Relaxed structures: Hg0.125Cd0.875S0.875Se0.125/Zn0.4375Cd0.5625S0.6875Te0.3125 on InP(001)

Each layer is strained to the substrate's lattice, and an alloy is one quasirandom cell.

Bulk Hg0.125Cd0.875S0.875Se0.125, strained in its (001) plane (14 Cd, 2 Hg, 14 S and 2 Se atoms), relaxed in r2SCAN+rVV10:
32
Lattice="8.3226 0 0 0 8.3226 0 0 0 11.8425" pbc="T T T"
Cd 0 4.167 0.753
Cd 4.162 4.227 0.804
Hg 0.001 8.317 0.76
Cd 4.155 8.258 0.812
S 2.067 4.169 2.239
S 6.256 4.17 2.243
S 2.08 8.315 2.254
S 6.238 8.314 2.259
Cd 2.08 2.08 3.69
Cd 6.241 2.086 3.704
Cd 2.075 6.242 3.705
Cd 6.247 6.237 3.719
S 0.007 2.066 5.159
S 4.153 2.067 5.163
S 0.006 6.256 5.162
S 4.154 6.255 5.164
Cd 0.054 4.164 6.586
Cd 4.106 4.16 6.599
Cd 8.322 8.319 6.641
Cd 4.162 0 6.653
S 2.073 4.195 8.112
Se 6.248 4.176 8.121
S 2.074 8.294 8.108
S 6.249 8.304 8.113
Cd 6.303 2.018 9.61
Hg 2.036 2.082 9.563
Cd 2.08 6.247 9.624
Cd 6.239 6.3 9.675
S 0.004 2.088 11.127
Se 4.168 2.075 11.135
S 0.012 6.233 11.109
S 4.146 6.249 11.115

A superlattice of the two layers (34 Cd, 3 Hg, 37 S, 2 Se, 9 Te and 11 Zn atoms), relaxed in r2SCAN:
96
Lattice="8.3226 0 0 0 8.3226 0 0 0 35.1675" pbc="T T T"
Cd 8.309 4.25 0.739
Cd 4.102 4.359 0.781
Hg 8.271 8.244 0.797
Cd 4.148 8.163 0.896
S 6.22 4.238 2.216
S 2.032 4.223 2.251
S 2.039 8.293 2.28
S 6.225 8.284 2.326
Cd 2.064 2.1 3.654
Cd 6.22 2.134 3.654
Cd 6.242 6.221 3.792
Cd 2.042 6.254 3.766
S 4.138 2.081 5.129
S 8.308 2.082 5.127
S 4.132 6.264 5.195
S 8.313 6.263 5.224
Cd 4.152 0.034 6.643
Cd 8.312 0.04 6.646
Cd 0.044 4.144 6.596
Cd 4.096 4.15 6.591
S 2.071 4.196 8.104
Se 6.232 4.174 8.112
S 2.071 8.308 8.108
S 6.234 8.318 8.108
Cd 6.295 2.026 9.602
Hg 2.049 2.095 9.552
Cd 2.093 6.248 9.61
Cd 6.227 6.303 9.652
S 0.006 2.099 11.097
Se 4.171 2.103 11.132
S 0.01 6.22 11.07
S 4.152 6.227 11.114
Hg 0.029 8.314 12.531
Cd 8.31 4.168 12.567
Cd 4.158 8.267 12.605
Cd 4.2 4.224 12.686
S 6.262 0.003 14.016
S 2.086 8.315 14.04
S 2.054 4.159 14.054
S 6.299 4.152 14.13
Cd 2.065 2.07 15.488
Cd 2.08 6.243 15.485
Cd 6.295 6.296 15.51
Cd 6.31 2.018 15.55
S 4.163 2.039 16.919
S 4.178 6.249 16.896
S 0.041 6.39 16.978
S 0.059 1.928 17.054
Cd 4.23 4.146 18.31
Cd 0.01 4.193 18.268
Zn 0.146 8.27 18.376
Cd 4.037 8.293 18.411
S 1.962 8.178 19.881
Te 6.36 8.305 19.927
Te 2.101 4.281 20.058
Te 6.3 4.192 20.151
Cd 1.961 1.874 21.407
Zn 6.434 2.003 21.53
Zn 2.057 6.449 21.502
Zn 6.252 6.345 21.635
S 0.027 6.395 22.797
S 4.141 6.407 22.795
S 8.257 1.937 22.935
Te 4.27 2.004 22.952
Cd 8.308 4.199 24.128
Zn 8.3 8.283 24.192
Zn 4.196 8.156 24.34
Cd 4.206 4.393 24.379
S 2.037 8.296 25.386
S 6.312 8.176 25.504
S 2.014 4.142 25.632
S 6.353 4.272 25.769
Cd 1.902 6.301 26.933
Zn 6.444 6.325 26.919
Cd 2.047 1.978 26.963
Cd 6.287 1.964 26.993
Te 4.268 6.293 28.345
S 4.15 1.968 28.389
S 8.211 6.417 28.44
S 0.024 1.891 28.53
Cd 8.261 4.187 29.685
Cd 4.225 3.991 29.866
Zn 0.066 8.272 29.902
Cd 4.017 0.092 30.121
Te 2.026 4.273 31.498
S 1.871 8.177 31.453
Te 6.367 0.017 31.582
Te 6.305 4.164 31.669
Cd 1.831 1.918 32.922
Zn 2.02 6.392 33.028
Zn 6.435 2.062 33.164
Zn 6.208 6.288 33.182
S 4.086 6.315 34.304
S 8.321 6.271 34.343
Te 4.172 2.051 34.438
S 8.244 2.08 34.573
